Relaxed crystal structures

Cs2KVF6 (Fm-3m), relaxed in r2SCAN+rVV10:
{"group": "Fm-3m", "cell": {"a": 8.965}, "sites": [["Cs", "8c", 0.25, 0.25, 0.25], ["K", "4b", 0.5, 0.5, 0.5], ["V", "4a", 0, 0, 0], ["F", "24e", 0.2168, 0, 0]]}

Cs2KAsF6 (Fm-3m), relaxed in r2SCAN+rVV10:
{"group": "Fm-3m", "cell": {"a": 9.157}, "sites": [["Cs", "8c", 0.25, 0.25, 0.25], ["K", "4b", 0.5, 0.5, 0.5], ["As", "4a", 0, 0, 0], ["F", "24e", 0.2243, 0, 0]]}

K2LiVCl6 (Fm-3m), relaxed in r2SCAN+rVV10:
{"group": "Fm-3m", "cell": {"a": 9.744}, "sites": [["K", "8c", 0.25, 0.25, 0.25], ["Li", "4b", 0.5, 0.5, 0.5], ["V", "4a", 0, 0, 0], ["Cl", "24e", 0.2435, 0, 0]]}

K2LaClF4 (P4/mmm), relaxed in r2SCAN+rVV10:
{"group": "P4/mmm", "cell": {"a": 4.032, "c": 9.472}, "sites": [["La", "1a", 0, 0, 0], ["K", "2h", 0.5, 0.5, 0.3215], ["F", "4i", 0, 0.5, 0.1415], ["Cl", "1b", 0, 0, 0.5]]}

K2AcClF4 (P4/mmm), relaxed in r2SCAN+rVV10:
{"group": "P4/mmm", "cell": {"a": 4.152, "c": 9.432}, "sites": [["Ac", "1a", 0, 0, 0], ["K", "2h", 0.5, 0.5, 0.323], ["F", "4i", 0, 0.5, 0.147], ["Cl", "1b", 0, 0, 0.5]]}

K2TlClF4 (P4/mmm), relaxed in r2SCAN:
{"group": "P4/mmm", "cell": {"a": 3.822, "c": 9.721}, "sites": [["Tl", "1a", 0, 0, 0], ["K", "2h", 0.5, 0.5, 0.3167], ["F", "4i", 0, 0.5, 0.1309], ["Cl", "1b", 0, 0, 0.5]]}

KBa2ClF4 (P4/mmm), relaxed in r2SCAN:
{"group": "P4/mmm", "cell": {"a": 4.348, "c": 9.843}, "sites": [["K", "1a", 0, 0, 0], ["Ba", "2h", 0.5, 0.5, 0.2876], ["F", "4i", 0, 0.5, 0.1687], ["Cl", "1b", 0, 0, 0.5]]}

K2LaBrF4 (P4/mmm), relaxed in PBEsol:
{"group": "P4/mmm", "cell": {"a": 4.054, "c": 9.792}, "sites": [["La", "1a", 0, 0, 0], ["K", "2h", 0.5, 0.5, 0.3108], ["F", "4i", 0, 0.5, 0.1351], ["Br", "1b", 0, 0, 0.5]]}

K2LaF5 (P4/mmm), relaxed in r2SCAN+rVV10:
{"group": "P4/mmm", "cell": {"a": 3.946, "c": 9.245}, "sites": [["La", "1a", 0, 0, 0], ["K", "2h", 0.5, 0.5, 0.3361], ["F", "4i", 0, 0.5, 0.1479], ["F", "1b", 0, 0, 0.5]]}

KClO2 (Cmcm), relaxed in r2SCAN+rVV10:
{"group": "Cmcm", "cell": {"a": 6.15, "b": 6.202, "c": 7.193}, "sites": [["K", "4a", 0, 0, 0], ["Cl", "4c", 0, 0.4745, 0.25], ["O", "8g", 0.2064, 0.3246, 0.25]]}
